Relaxed point defects in TaPt5Zn (P4/mmm)

Each is one defect in a periodic cell, named by the atoms that it adds and removes. Nearby atoms may have rearranged, and its site needn't be the most stable one. Unless it was free, the lattice is the bulk crystal's, which may come from another functional.

One Ta vacancy (Pt40Ta7Zn8), relaxed in r2SCAN:
55
Lattice="0 -7.9434 7.057 -7.9434 0 7.057 -15.8868 -15.8868 14.114" pbc="T T T"
Pt -1.979 -3.971 5.124
Pt -3.971 -1.979 5.124
Ta -7.943 -7.943 7.057
Ta -3.934 -7.943 7.057
Pt -5.945 -5.945 7.057
Pt -2.001 -5.943 7.057
Ta -3.972 -3.972 7.057
Ta -7.943 -3.934 7.057
Pt -5.943 -2.001 7.057
Pt -7.943 -9.923 8.962
Pt -3.972 -9.923 8.99
Pt -9.923 -7.943 8.962
Pt -5.964 -7.943 8.962
Pt -7.943 -5.964 8.962
Pt -9.923 -3.972 8.99
Zn -9.906 -9.906 10.6
Zn -5.98 -9.906 10.6
Zn -9.906 -5.98 10.6
Zn -5.98 -5.98 10.6
Pt -9.923 -11.916 12.181
Pt -5.964 -11.916 12.181
Pt -11.916 -9.923 12.181
Pt -7.943 -9.902 12.24
Pt -9.902 -7.943 12.24
Pt -5.985 -7.943 12.24
Pt -11.916 -5.964 12.181
Pt -7.943 -5.985 12.24
Ta -11.952 -15.887 14.114
Pt -13.886 -13.886 14.114
Pt -9.941 -13.889 14.114
Ta -15.887 -11.952 14.114
Ta -11.915 -11.915 14.114
Pt -13.889 -9.941 14.114
Pt -9.944 -9.944 14.114
Pt -11.914 -17.866 16.047
Pt -15.887 -17.846 15.988
Pt -17.846 -15.887 15.988
Pt -13.928 -15.887 15.988
Pt -15.887 -13.928 15.988
Pt -11.914 -13.908 16.047
Pt -17.866 -11.914 16.047
Pt -13.908 -11.914 16.047
Zn -17.85 -17.85 17.628
Zn -13.924 -17.85 17.628
Zn -17.85 -13.924 17.628
Zn -13.924 -13.924 17.628
Pt -13.908 -19.858 19.238
Pt -19.858 -13.908 19.238
Pt -15.887 -17.866 19.266
Pt -17.866 -15.887 19.266
Pt -13.907 -15.887 19.266
Pt -15.887 -13.907 19.266
Pt -17.885 -17.885 21.171
Pt -19.859 -21.851 23.104
Pt -21.851 -19.859 23.104

One Pt vacancy (Pt39Ta8Zn8), relaxed in r2SCAN:
55
Lattice="0 -7.9434 7.057 -7.9434 0 7.057 -15.8868 -15.8868 14.114" pbc="T T T"
Zn -1.986 -1.986 3.529
Pt -1.978 -3.976 5.139
Pt -3.976 -1.978 5.139
Pt -5.958 -5.958 7.057
Pt -7.939 -9.937 8.975
Pt -3.976 -9.937 8.975
Pt -9.937 -7.939 8.975
Pt -5.958 -7.942 8.967
Pt -7.942 -5.958 8.967
Pt -9.937 -3.976 8.975
Zn -9.929 -9.929 10.586
Zn -5.958 -9.929 10.586
Zn -9.929 -5.958 10.586
Pt -9.937 -11.919 12.196
Pt -5.958 -11.916 12.204
Pt -11.919 -9.937 12.196
Pt -7.939 -9.921 12.196
Pt -9.921 -7.939 12.196
Pt -11.916 -5.958 12.204
Pt -5.958 -7.898 12.262
Pt -7.898 -5.958 12.262
Ta -15.868 -15.868 14.114
Ta -11.934 -15.868 14.114
Pt -9.937 -13.901 14.114
Ta -15.868 -11.934 14.114
Ta -11.934 -11.934 14.114
Ta -7.946 -11.912 14.114
Pt -13.901 -9.937 14.114
Pt -9.929 -9.929 14.114
Ta -11.912 -7.946 14.114
Pt -15.883 -17.865 16.032
Pt -11.919 -17.865 16.032
Pt -17.865 -15.883 16.032
Pt -13.901 -15.841 15.966
Pt -15.841 -13.901 15.966
Pt -11.961 -13.901 15.966
Pt -13.901 -11.961 15.966
Pt -17.865 -11.919 16.032
Zn -13.901 -17.873 17.643
Zn -17.873 -13.901 17.643
Zn -13.901 -13.901 17.633
Pt -13.901 -19.904 19.319
Pt -15.883 -17.881 19.253
Pt -17.881 -15.883 19.253
Pt -13.901 -15.886 19.261
Pt -19.904 -13.901 19.319
Pt -15.886 -13.901 19.261
Pt -17.865 -21.844 21.171
Ta -19.856 -19.856 21.171
Pt -21.844 -17.865 21.171
Pt -17.873 -17.873 21.171
Ta -15.89 -15.89 21.171
Pt -19.86 -21.844 23.081
Pt -21.844 -19.86 23.081
Zn -21.844 -21.844 24.709

One Zn vacancy (Pt40Ta8Zn7), relaxed in r2SCAN:
55
Lattice="0 -7.9434 7.057 -7.9434 0 7.057 -15.8868 -15.8868 14.114" pbc="T T T"
Zn -1.986 -1.986 3.529
Pt -1.982 -3.975 5.142
Pt -3.975 -1.982 5.142
Pt -5.958 -5.958 7.014
Ta -3.983 -3.983 7.009
Pt -1.986 -5.958 7.057
Pt -5.958 -1.986 7.057
Pt -7.94 -9.926 8.972
Pt -3.975 -9.926 8.972
Pt -9.926 -7.94 8.972
Pt -5.958 -7.936 8.951
Pt -7.936 -5.958 8.951
Pt -9.926 -3.975 8.972
Zn -9.929 -9.929 10.586
Zn -5.958 -9.906 10.586
Zn -9.906 -5.958 10.586
Zn -5.958 -5.958 10.586
Pt -5.958 -11.952 12.122
Pt -11.952 -5.958 12.122
Pt -9.933 -11.918 12.199
Pt -11.918 -9.933 12.199
Pt -7.94 -9.926 12.199
Pt -9.926 -7.94 12.199
Pt -5.958 -7.936 12.22
Pt -7.936 -5.958 12.22
Pt -9.929 -13.901 14.114
Ta -7.932 -11.926 14.066
Pt -13.901 -9.929 14.114
Pt -9.929 -9.929 14.114
Ta -11.926 -7.932 14.066
Ta -15.876 -15.876 14.162
Ta -11.926 -15.876 14.162
Pt -13.901 -13.901 14.157
Ta -15.876 -11.926 14.162
Ta -11.926 -11.926 14.162
Pt -15.884 -17.876 16.029
Pt -11.918 -17.876 16.029
Pt -17.876 -15.884 16.029
Pt -17.876 -11.918 16.029
Pt -13.901 -15.85 16.106
Pt -15.85 -13.901 16.106
Pt -11.952 -13.901 16.106
Pt -13.901 -11.952 16.106
Zn -13.901 -17.896 17.643
Zn -17.896 -13.901 17.643
Pt -13.901 -15.85 19.179
Pt -15.85 -13.901 19.179
Pt -13.901 -19.866 19.277
Pt -15.884 -17.876 19.256
Pt -17.876 -15.884 19.256
Pt -19.866 -13.901 19.277
Ta -15.876 -15.876 21.123
Pt -17.873 -17.873 21.171
Pt -19.866 -21.844 23.065
Pt -21.844 -19.866 23.065
